Relaxed structures: amorphous Y51Zr29Lu12Ti8 oxide

A learned potential made each cell by melting and quenching, and DFT then relaxed it at 0 K.

A cell of the glass, with its volume free (Lu5O64Ti3Y19Zr11), relaxed in r2SCAN+rVV10:
102
Lattice="11.0665 0 0 0 11.0665 0 0 0 11.0665" pbc="T T T"
O 9.707 6.392 0.141
Lu 8.343 4.577 0.178
Y 6.456 1.281 0.316
Y 3.077 6.331 0.252
O 2.427 1.597 0.674
Y 9.814 10.711 0.707
Zr 0.477 2.412 1.127
O 9.998 3.722 1.107
Y 2.75 10.373 1.064
O 3.94 4.109 1.181
Y 5.541 8.271 1.259
O 6.926 3.339 1.414
Lu 0.274 5.516 1.385
Ti 8.877 7.654 1.494
O 7.551 6.039 1.723
Zr 5.67 4.97 1.799
O 7.975 0.653 2.078
O 1.784 6.882 2.129
O 0.024 0.741 2.178
O 7.466 8.649 2.183
O 5.301 1.336 2.311
O 9.914 9.099 2.273
O 4.656 6.606 2.409
O 4.107 9.273 2.559
Y 3.382 2.531 2.674
O 1.318 3.6 2.681
O 9.922 6.59 2.797
O 2.707 0.504 3.054
Zr 7.157 2.247 3.307
O 6.09 4.399 3.745
Y 8.277 10.225 3.687
Y 3.224 7.35 3.828
Lu 4.609 10.894 3.806
O 8.656 3.409 3.911
Y 8.342 5.506 3.944
Y 0.116 8.205 3.856
Y 0.9 0.559 4.311
O 1.949 9.219 4.445
O 5.611 2.061 4.738
O 6.337 9.913 4.729
O 1.233 6.485 4.821
O 10.267 10.261 4.77
O 8.014 1.056 4.866
Y 1.164 4.158 4.905
O 2.772 2.517 5.044
O 0.067 2.351 5.183
O 3.736 5.139 5.45
O 7.499 6.779 5.428
Zr 5.383 3.957 5.656
O 10.082 5.185 5.72
O 4.218 7.853 5.78
Y 9.211 2.655 5.971
O 10.425 8.084 6.011
O 4.122 11.054 5.976
Lu 6.288 8.312 6.214
Y 6.37 0.558 6.378
O 7.304 4.038 6.447
O 1.47 0.099 6.541
Ti 0.399 6.653 6.518
Lu 2.756 9.344 6.482
Ti 9.965 9.972 6.623
O 8.215 9.824 6.669
Zr 3.035 1.55 6.755
O 1.504 4.988 7.012
O 4.915 2.484 7.183
Y 8.558 5.795 7.26
Zr 3.371 6.027 7.338
O 1.835 7.536 7.345
O 10.061 0.643 7.551
O 7.608 1.779 7.736
O 5.308 5.142 7.691
O 7.407 7.519 8.018
O 5.93 10.041 7.983
O 9.886 3.529 8.283
O 10.49 6.479 8.307
O 4.411 7.592 8.42
O 10.416 9.327 8.41
O 2.114 2.071 8.52
Zr 6.477 3.332 8.533
O 2.915 10.255 8.56
Y 0.931 0.084 8.869
Y 0.648 4.695 9.004
Y 7.908 9.464 9.007
Zr 9.224 1.781 9.113
O 3.03 5.122 9.21
O 7.466 5.114 9.212
Zr 6.008 6.606 9.214
Zr 4.54 9.516 9.448
O 5.282 2.551 9.917
Zr 10.825 7.936 9.938
O 7.819 2.788 10.122
O 8.212 0.199 10.229
Y 3.218 3.04 10.229
O 6.313 8.457 10.218
O 10.774 1.327 10.434
O 1.071 6.564 10.506
O 0.729 9.698 10.764
O 9.123 8.72 10.859
O 1.29 3.994 11.001
O 5.408 6.057 11.05
O 3.587 8.438 11.032
O 4.791 10.783 11.016

A cell of the glass, with its volume free (Lu4O64Ti3Y20Zr11), relaxed in r2SCAN+rVV10:
102
Lattice="11.0251 0 0 0 11.0251 0 0 0 11.0251" pbc="T T T"
O 7.054 10.84 0.039
O 4.509 2.788 0.114
O 2.642 5.041 0.149
Zr 6.452 8.895 0.246
Y 6.346 3.943 0.449
O 10.684 4.857 0.415
Zr 5.003 0.804 0.501
Y 9.069 6.576 0.516
O 9.886 10.571 0.7
O 10.014 2.208 0.977
Zr 8.32 1.053 1.124
Y 1.192 6.376 1.125
O 10.614 8.031 1.108
Y 0.903 0.611 1.227
O 7.27 5.665 1.449
O 5.173 7.651 1.356
Zr 3.465 8.765 1.419
O 6.547 1.981 1.593
Y 3.005 3.465 1.615
O 7.836 8.642 1.869
O 5.29 10.273 2.091
O 2.44 10.307 2.271
O 4.074 1.537 2.426
O 4.925 4.248 2.401
Zr 9.719 9.304 2.404
O 1.312 2.286 2.488
Lu 10.534 3.722 2.452
O 9.637 5.792 2.609
O 2.579 7.347 2.722
O 1.407 4.871 2.858
O 8.366 0.328 2.954
Y 4.679 6.272 3.009
Ti 7.979 5.512 3.169
O 10.983 10.735 3.334
O 8.015 3.709 3.41
Ti 4.09 11.024 3.431
Y 5.886 2.669 3.671
Y 6.557 9.293 3.713
O 6.612 6.873 3.806
O 10.959 7.93 3.815
O 4.145 9.107 4.094
Y 1.577 9.502 4.22
O 8.665 9.326 4.446
O 5.559 0.491 4.502
O 10.344 2.723 4.465
Lu 1.564 6.202 4.566
Y 1.523 2.289 4.719
O 2.744 0.338 4.82
Y 9.514 0.518 5.006
O 3.873 2.824 5.007
O 8.698 5.983 5.016
O 3.743 6.082 5.027
O 6.089 4.501 5.174
Zr 9.739 7.907 5.402
Y 8.808 3.729 5.825
O 1.769 4.305 5.766
O 1.998 8.059 5.772
O 6.228 8.451 5.799
Zr 6.814 6.382 5.863
Zr 4.291 4.374 6.247
Lu 4.064 8.086 6.205
Y 4.333 0.967 6.344
O 8.044 1.772 6.25
O 10.766 9.382 6.264
O 0.314 1.195 6.403
O 11.015 6.536 6.417
O 5.213 6.329 7.214
O 8.114 7.64 7.19
O 7.688 5.09 7.296
O 4.837 10.044 7.278
O 5.167 2.752 7.423
O 10.166 4.09 7.703
Zr 1.152 4.529 7.662
Zr 0.986 8.231 7.681
Zr 6.647 9.131 7.742
O 2.727 1.019 7.844
O 3.221 4.551 8.045
Ti 0.748 1.026 8.132
Lu 9.556 6.175 8.105
O 2.984 8.214 8.176
O 7.868 10.57 8.233
Y 7.041 1.633 8.399
O 1.181 6.219 8.693
O 0.999 10.178 8.67
O 1.18 2.857 8.899
O 10.364 8.022 8.853
Y 6.706 6.181 9.001
Y 3.342 10.242 9.121
O 10.212 1.083 9.152
Y 3.538 2.635 9.227
O 5.696 8.202 9.262
O 5.131 0.921 9.402
Y 3.395 6.35 9.561
Y 9.634 9.898 9.582
O 8.581 5.293 9.83
Y 9.935 3.324 9.983
O 5.27 5.174 10.042
O 7.802 2.557 10.23
O 8.009 8.106 10.209
O 2.659 0.889 10.842
O 4.492 9.825 10.91
O 2.469 7.906 10.984

A cell of the glass, with its volume free (Lu5O64Ti3Y19Zr11), relaxed in r2SCAN+rVV10:
102
Lattice="11.1341 0 0 0 11.1341 0 0 0 11.1341" pbc="T T T"
O 4.478 4.804 0.049
Y 0.663 9.845 0.047
Y 0.504 2.47 0.238
O 7.094 5.729 0.219
O 5.351 0.348 0.316
Zr 8.695 1.005 0.428
Zr 8.645 7.157 0.381
O 9.842 8.871 0.47
Lu 6.359 9.553 0.535
O 2.703 2.575 0.685
O 1.44 7.251 0.915
O 10.682 0.5 1.034
Y 8.229 4.098 1.142
Y 3.439 0.452 1.15
O 2.241 9.819 1.597
O 7.731 10.789 1.645
O 10.498 3.511 1.729
O 9.461 5.952 1.801
Zr 3.183 8.054 1.798
Y 4.175 3.775 1.942
Lu 0.602 5.377 1.945
O 7.522 8.112 1.92
O 8.193 2.087 2.182
O 5.077 9.609 2.444
O 4.782 6.877 2.583
Y 9.322 9.709 2.642
O 2.592 4.935 2.67
O 4.429 1.647 2.757
O 7.329 4.607 3.113
Y 6.353 0.427 3.25
Y 9.941 2.359 3.513
Zr 6.201 8.144 3.533
O 2.509 7.913 3.752
O 9.91 8.065 3.877
O 9.924 0.248 3.958
O 0.034 5.506 3.969
Lu 9.038 5.92 3.994
O 4.79 3.88 4.203
O 7.452 9.759 4.194
Y 3.679 5.948 4.376
Ti 6.589 3.689 4.504
Y 3.306 1.671 4.692
O 2.099 11.028 4.68
O 0.864 2.474 4.843
O 7.448 7.111 4.915
Y 0.641 7.482 4.938
O 6.947 1.924 4.96
O 9.269 3.821 5.012
O 4.899 11.02 4.96
O 4.967 7.884 5.205
Y 3.408 9.436 5.352
Lu 0.222 0.442 5.501
O 1.93 5.643 5.699
Lu 8.772 8.721 5.734
Y 0.212 4.361 5.973
O 6.778 4.484 6.126
O 10.104 6.561 6.118
O 10.873 9.453 6.142
O 4.395 5.594 6.458
Y 6.168 0.317 6.664
O 4.151 1.834 6.657
O 1.995 8.007 6.668
Y 6.207 6.766 6.85
O 10.103 1.738 7.047
Y 8.41 3.113 6.99
O 7.863 10.143 7.127
O 1.092 0.377 7.495
Y 5.022 3.684 7.499
Zr 2.792 6.233 7.545
O 3.05 10.036 7.555
O 8.239 7.454 7.679
O 9.63 4.597 7.808
Zr 0.927 9.427 7.812
O 6.715 2.074 7.948
O 2.901 4.13 8.03
Ti 9.802 6.408 7.954
O 0.739 5.899 8.14
O 4.634 7.68 8.345
Y 3.005 1.065 8.387
Ti 10.912 1.301 8.635
O 10.623 8.114 8.643
O 5.982 5.362 8.695
O 5.16 10.907 8.721
Y 8.665 9.367 8.987
O 1.287 2.268 9.286
Zr 3.855 9.302 9.29
O 10.701 10.637 9.255
O 4.409 2.538 9.503
O 1.83 8.547 9.562
O 2.907 6.112 9.658
Zr 6.089 1.38 9.84
O 9.892 2.003 10.046
Zr 0.832 6.646 10.023
Zr 2.895 4.046 10.052
O 9.893 6.246 10.131
O 7.19 8.117 10.239
O 7.677 11.015 10.165
Zr 5.495 6.381 10.275
O 2.667 10.931 10.253
O 7.369 2.517 10.9
O 1.079 4.675 10.924
O 4.473 8.299 11.102

A cell of the glass, with its volume free (Lu4O64Ti3Y20Zr11), relaxed in r2SCAN+rVV10:
102
Lattice="11.3438 0 0 0 11.3438 0 0 0 11.3438" pbc="T T T"
Y 5.699 1.165 0.105
Y 7.341 4.154 0.461
O 5.565 5.492 0.514
Y 3.668 4.381 0.705
O 1.764 0.384 1.002
O 3.162 8.745 0.969
O 11.002 2.234 1.154
Y 4.97 7.399 1.382
O 5.132 2.847 1.454
Zr 8.696 7.502 1.511
O 6.891 8.45 1.52
Y 1.479 7.303 1.577
O 4.85 11.267 1.7
Y 10.363 4.326 1.918
O 8.121 5.67 1.91
O 10.735 6.727 2.001
Zr 3.04 10.513 1.998
Ti 1.02 1.797 2.24
O 3.268 5.935 2.375
O 8.472 3.218 2.497
O 1.304 3.803 2.612
Y 6.403 10.165 2.858
O 8.313 0.042 3.074
O 4.606 8.863 3.232
O 2.61 0.962 3.373
O 11.291 1.2 3.511
Y 4.536 2.181 3.469
O 9.012 8.072 3.454
O 2.063 9.543 3.481
Ti 2.175 5.035 3.716
O 1.271 6.826 3.775
O 6.005 0.781 4.028
Zr 7.859 1.853 3.985
Lu 7.881 4.985 3.992
Ti 10.724 7.195 4.034
O 10.018 5.376 4.148
O 6.301 3.476 4.378
O 3.476 3.885 4.364
O 10.992 9.034 4.572
Y 0.855 10.988 4.621
Y 8.974 10.101 4.735
Zr 3.363 8.537 4.777
O 6.783 9.605 4.992
O 6.702 6.358 5.225
O 8.825 3.426 5.262
O 1.197 4.647 5.3
O 3.589 6.636 5.31
Y 4.985 4.902 5.742
O 7.971 0.969 5.798
O 11.034 6.785 5.952
O 4.176 9.842 6.112
Y 5.888 0.177 6.182
Y 2.178 2.775 6.196
Zr 10.521 4.568 6.17
O 10.423 10.822 6.221
O 4.312 1.896 6.313
Zr 6.987 8.055 6.287
O 1.709 8.654 6.276
O 8.876 8.483 6.372
O 1.54 0.583 6.458
O 11.226 2.651 6.575
Lu 1.828 6.327 6.667
Zr 10.896 8.725 6.842
Lu 7.839 3.014 7.162
O 3.274 4.555 7.18
O 9.057 4.792 7.54
Y 2.477 10.279 7.512
Zr 10.965 0.941 7.592
O 5.988 4.183 7.591
O 6.935 10.184 7.779
O 6.011 7.519 7.941
O 6.366 1.52 8.048
O 0.375 5.074 7.977
O 9.145 1.717 8.346
Zr 4.581 2.703 8.283
O 0.393 10.091 8.302
O 2.479 2.471 8.386
O 10.425 7.751 8.522
O 2.566 6.893 8.592
Zr 7.715 0.241 9.075
Y 2.081 4.617 9.289
Y 5.512 9.27 9.261
Y 5.65 5.822 9.379
Y 9.626 5.816 9.425
O 3.386 9.796 9.383
O 0.215 1.322 9.461
O 4.281 4.173 9.802
O 4.329 1.343 9.87
O 7.588 5.343 9.984
Lu 10.561 9.221 10.054
O 9.374 11.024 10.07
Zr 2.673 7.995 10.219
Y 2.175 1.348 10.315
O 4.761 7.653 10.488
O 6.518 10.732 10.456
Y 9.858 1.988 10.656
O 7.59 2.042 10.772
O 9.337 7.704 10.991
O 2.033 3.253 11.138
O 9.765 4.244 11.139
O 0.912 8.552 11.095
O 2.317 6.129 11.197

A cell of the glass, with its volume free (Lu5O64Ti3Y19Zr11), relaxed in r2SCAN+rVV10:
102
Lattice="11.0112 0 0 0 11.0112 0 0 0 11.0112" pbc="T T T"
Y 0.836 3.542 0.041
O 5.952 4.573 0.013
Ti 0.246 8.431 0.184
O 7.17 1.737 0.321
O 2.944 9.316 0.301
O 0.968 6.689 0.479
Y 7.808 7.055 0.678
O 9.333 0.275 0.96
O 1.38 1.628 1.09
Zr 9.047 2.45 1.205
Y 7.093 10.63 1.158
O 4.021 7.064 1.414
Y 5.643 3.019 1.645
O 3.875 1.471 1.795
O 10.654 3.814 1.865
O 3.762 4.525 1.903
Ti 3.315 8.708 1.944
O 7.728 3.683 2.023
O 0.058 8.865 1.972
Y 0.214 0.133 2.39
O 9.196 6.678 2.409
O 4.957 9.435 2.492
Y 0.389 6.175 2.56
O 6.213 0.999 2.726
Y 2.398 2.946 2.726
O 6.213 6.895 2.666
O 7.805 9.539 2.943
O 2.482 10.217 2.871
O 9.441 1.553 3.026
O 2.549 7.456 3.283
Zr 4.298 0.279 3.449
Y 7.676 5.321 3.373
Zr 4.29 6.05 3.356
O 5.642 4.454 3.676
O 1.205 4.579 3.888
Y 9.506 8.448 3.906
O 1.121 1.606 4.024
Zr 6.277 8.496 4.052
Y 7.658 0.603 4.313
O 3.693 2.204 4.324
Y 10.45 3.075 4.258
O 0.231 7.27 4.521
O 10.822 10.16 4.535
Y 1.775 8.988 4.722
O 9.084 4.582 4.763
O 7.79 7.316 4.868
O 4.814 7.518 4.948
O 5.737 10.369 4.852
O 3.595 5.308 5.345
O 3.178 10.842 5.301
O 6.518 2.063 5.49
Lu 4.998 3.58 5.512
O 9.146 1.677 5.622
Zr 2.139 1.601 5.806
O 8.388 9.926 5.805
Y 1.224 5.704 5.853
O 0.691 3.158 6.387
Y 8.515 5.841 6.372
Zr 10.057 10.984 6.381
O 2.308 8.067 6.657
O 1.063 0.155 6.822
O 6.683 4.434 6.761
O 3.754 2.243 6.943
Y 4.727 10.771 6.868
Zr 7.702 2.493 7.055
O 10.493 6.214 7.06
Y 4.145 6.845 7.058
O 6.615 0.588 7.715
O 5.431 8.807 7.732
O 2.349 5.396 7.812
O 8.925 4.123 7.903
Y 7.662 9.198 7.9
O 9.561 1.441 8.002
O 9.971 9.745 8.015
Zr 10.736 3.15 8.237
O 7.833 6.949 8.175
Y 1.465 9.488 8.285
Lu 3.408 3.466 8.694
O 4.932 5.244 8.704
O 3.394 10.473 8.734
O 6.849 2.902 8.909
O 1.498 2.489 9.13
Zr 6.932 4.917 9.08
Lu 9.82 6.537 9.097
O 0.686 7.668 9.233
O 0.199 4.894 9.405
Ti 1.792 6.156 9.403
O 3.353 7.221 9.472
Zr 6.167 1.133 9.676
Lu 4.647 8.928 9.835
O 7.61 10.367 9.843
Y 9.754 0.155 9.863
O 4.36 2.072 10.013
O 10.027 2.493 10.37
O 2.694 4.761 10.412
O 8.403 5.493 10.401
O 0.658 10.144 10.374
O 5.962 7.344 10.538
O 9.497 8.161 10.714
Lu 3.018 0.563 10.923
Zr 4.438 5.832 10.909
O 5.219 10.733 10.905

A cell of the glass, with its volume free (Lu5O64Ti3Y19Zr11), relaxed in r2SCAN+rVV10:
102
Lattice="11.1454 0 0 0 11.1454 0 0 0 11.1454" pbc="T T T"
O 1.782 1.293 0.031
Zr 8.742 3.306 0.112
O 4.733 4.198 0.227
O 9.664 5.739 0.347
O 5.151 10.119 0.323
O 2.012 4.022 0.392
O 4.542 1.553 0.712
O 7.361 1.645 0.798
O 7.551 7.871 0.763
O 0.476 8.906 0.799
Y 3.319 5.688 1.065
O 9.288 10.69 1.16
Y 3.154 11.02 1.196
Zr 0.795 2.509 1.396
O 7.575 4.033 1.59
Y 0.043 6.738 1.653
Y 5.339 8.274 1.682
Ti 8.286 9.211 1.652
O 9.89 2.363 1.906
Y 5.651 3.099 1.993
O 5.775 6.103 2.03
Y 8.113 6.023 2.144
O 3.365 9.049 2.252
O 0.957 0.581 2.385
Zr 11.007 10.054 2.391
Zr 8.452 1.014 2.581
O 9.544 8.237 2.593
O 6.901 9.81 2.635
O 1.977 6.495 2.835
O 1.188 3.683 2.999
O 3.974 4.641 3.147
O 10.034 5.544 3.063
O 3.599 0.626 3.253
O 6.553 1.428 3.332
Ti 5.369 5.791 3.773
O 1.054 9.379 3.837
O 9.475 10.646 3.794
O 4.775 7.652 3.928
Zr 2.705 8.216 4
Y 10.292 3.716 4.145
O 6.474 4.281 4.118
O 7.375 6.723 4.157
Y 5.345 10.878 4.17
O 8.91 2.004 4.294
Zr 2.213 4.89 4.298
Y 1.939 0.343 4.639
O 0.48 1.921 5.037
Y 8.591 8.539 5
Lu 7.078 2.477 5.228
O 3.455 9.641 5.313
O 2.518 6.628 5.499
O 6.714 9.619 5.454
O 0.578 4.713 5.57
O 5.187 5.9 5.769
Y 9.939 0.712 5.868
O 5.617 1.024 5.925
O 3.196 3.889 5.897
O 8.905 4.279 5.896
Zr 7.283 5.478 5.889
O 10.433 7.965 6.007
Lu 5.39 8.089 6.189
O 0.605 10.494 6.393
O 7.521 7.25 6.71
O 2.736 1.156 6.79
O 8.067 1.433 6.854
Y 1.277 2.921 6.861
O 9.082 10.008 6.924
O 6.539 3.793 6.998
Lu 0.212 6.375 7.037
Y 4.568 2.42 7.211
Zr 3.541 5.61 7.193
Lu 6.955 10.797 7.312
Ti 10.755 9.272 7.38
Y 2.748 10.126 7.541
O 10.576 2.019 7.606
O 4.957 9.688 7.615
O 1.462 8.267 7.747
Y 8.664 3.238 7.997
O 1.756 5.384 8.143
O 4.527 7.039 8.089
O 4.162 4.204 8.586
O 10.276 5.027 8.567
O 10.443 7.832 8.836
O 1.571 2.921 9.071
O 0.245 10.279 9.086
O 5.022 1.528 9.184
O 6.824 7.194 9.45
O 6.883 10.423 9.436
Y 11.047 1.259 9.567
Y 8.818 6.596 9.643
Y 5.221 8.713 9.581
O 8.886 1.913 9.786
O 7.747 4.457 9.796
Y 5.656 5.442 9.762
O 2.871 9.489 9.769
Zr 0.764 4.703 9.855
Zr 1.122 8.536 9.895
Lu 3.446 2.727 10.341
Zr 6.103 0.616 10.664
O 1.329 6.515 10.818
O 10.819 3.217 10.9
O 4.491 7.108 11.064
